Relaxed point defects in Cs2Sb2Se3Te (P-1)

Each is one defect in a periodic cell, named by the atoms that it adds and removes. Nearby atoms may have rearranged, and its site needn't be the most stable one. Unless it was free, the lattice is the bulk crystal's, which may come from another functional.

Sn in place of one Sb atom (Cs12Sb11Se18SnTe6, charge +1), relaxed in r2SCAN+rVV10:
48
Lattice="-8.8954 6.7716 0.0185 -3.9247 3.1528 12.4225 3.3626 13.5296 -0.0461" pbc="T T T"
Se -2.339 16.167 0.611
Cs -0.172 5.727 0.892
Cs -2.162 12.424 0.898
Cs -7.362 5.717 1.057
Se -0.495 9.287 1.083
Se -7.575 9.256 1.177
Sb -3.477 3.62 1.84
Sb -5.343 10.274 1.834
Sb 1.679 10.381 1.819
Se -4.069 6.028 2.246
Se -5.881 12.732 2.307
Se 1.079 12.823 2.326
Cs -4.073 15.204 3.965
Cs -2.136 8.465 4.132
Cs -9.235 8.438 4.329
Se -9.23 12.025 4.542
Se -2.157 12.084 4.521
Te -0.672 16.426 4.596
Te -5.726 9.665 4.726
Se -4.073 18.82 4.685
Te -7.549 16.484 4.762
Sb -6.74 12.242 5.181
Sb 0.307 12.266 5.214
Sb -4.913 5.495 5.274
Sb -2.963 11.356 7.135
Sb -9.92 11.248 7.184
Sb -4.576 17.782 7.243
Te -3.867 13.969 7.643
Te -2.051 7.027 7.661
Se -7.44 11.497 7.805
Se -0.477 11.492 7.789
Se -5.478 4.76 7.855
Te -5.866 20.25 8.067
Cs -5.598 8.38 8.172
Cs -0.383 15.087 8.166
Cs -7.49 15.074 8.258
Se -3.643 10.815 9.997
Se -10.538 10.679 10.064
Se -4.899 16.976 10.085
Sb -11.126 13.123 10.606
Sb -4.078 13.276 10.579
Sn -5.137 19.421 10.643
Se -6.598 7.364 11.344
Se -8.92 14.164 11.322
Se -1.798 14.173 11.286
Cs -9.285 17.73 11.438
Cs -7.274 10.991 11.463
Cs -5.154 4.147 11.639

Sn in place of one Sb atom (Cs12Sb11Se18SnTe6, charge -1), loosely relaxed in r2SCAN+rVV10:
48
Lattice="-8.8954 6.7716 0.0185 -3.9247 3.1528 12.4225 3.3626 13.5296 -0.0461" pbc="T T T"
Cs -2.097 12.388 0.802
Cs -7.309 5.597 0.901
Cs -0.263 5.609 0.859
Se -7.494 9.206 1.097
Se -0.51 9.191 1.101
Se -2.319 15.938 1.146
Sb -3.495 3.586 1.717
Sb -5.339 10.35 1.836
Sb 1.686 10.277 1.814
Se -4.088 6.006 2.336
Se 1.097 12.719 2.297
Se -5.931 12.791 2.338
Cs -9.143 8.376 4.1
Cs -2.126 8.369 4.145
Cs -3.883 15.194 4.2
Se -2.111 11.962 4.543
Se -3.955 18.722 4.499
Se -9.147 11.975 4.567
Te -5.658 9.685 4.741
Te -7.507 16.405 4.728
Te -3.731 2.909 4.789
Sb -4.866 5.428 5.226
Sb 0.381 12.212 5.194
Sb -6.669 12.252 5.228
Sb -9.839 11.228 7.189
Sb -2.77 11.186 7.166
Sb -4.701 18.009 7.283
Te -9.016 7.086 7.619
Te -1.949 7.037 7.663
Te -3.78 13.754 7.662
Se -7.344 11.475 7.843
Se -0.29 11.461 7.818
Se -5.549 4.7 7.881
Cs -7.335 15.051 8.248
Cs -5.563 8.258 8.292
Cs -0.29 15.059 8.271
Se -5.387 17.475 10.01
Se -10.544 10.723 10.089
Se -3.471 10.659 10.062
Sb -4.097 13.097 10.549
Sb -11.136 13.16 10.583
Sn -6.07 19.995 10.558
Se -1.943 14.23 11.292
Se -8.95 14.266 11.301
Se -7.108 7.497 11.374
Cs -2.176 17.828 11.468
Cs -9.12 17.864 11.52
Cs -7.329 11.058 11.559

Sn in place of one Sb atom (Cs12Sb11Se18SnTe6, atomic moments summing to 0.6 μB), relaxed in r2SCAN+rVV10:
48
Lattice="-8.8954 6.7716 0.0185 -3.9247 3.1528 12.4225 3.3626 13.5296 -0.0461" pbc="T T T"
Cs -7.293 5.655 0.939
Cs -0.257 5.65 0.854
Cs -2.123 12.375 0.87
Se -2.332 15.998 0.958
Se -7.529 9.227 1.139
Se -0.441 9.227 1.095
Sb -3.468 3.542 1.787
Sb 1.715 10.357 1.847
Sb -5.35 10.329 1.857
Se -4.038 5.967 2.291
Se -5.954 12.773 2.319
Se 1.092 12.794 2.317
Cs -2.14 8.431 4.131
Cs -4.012 15.194 4.076
Cs -9.177 8.412 4.221
Se -2.168 12.029 4.53
Se -9.21 12.012 4.557
Te -0.542 16.365 4.646
Se -3.963 18.764 4.579
Te -5.702 9.701 4.749
Te -7.545 16.476 4.76
Sb -4.84 5.424 5.237
Sb -6.728 12.271 5.197
Sb 0.31 12.264 5.214
Sb -9.915 11.271 7.192
Sb -2.894 11.304 7.159
Sb -4.571 17.819 7.258
Te -2.001 7.074 7.672
Te -3.811 13.909 7.665
Te -5.733 20.351 7.683
Se -7.425 11.49 7.814
Se -0.403 11.487 7.807
Se -5.455 4.722 7.867
Cs -5.597 8.312 8.232
Cs -7.426 15.065 8.25
Cs -0.291 15.072 8.217
Se -3.577 10.774 10.03
Se -5.118 17.188 10.035
Se -10.544 10.727 10.088
Sb -11.124 13.166 10.611
Sb -4.057 13.237 10.58
Sn -5.695 19.657 10.596
Se -6.958 7.425 11.34
Se -8.924 14.227 11.323
Se -1.821 14.225 11.293
Cs -7.285 11.04 11.507
Cs -9.22 17.8 11.493
Cs -5.333 4.253 11.577
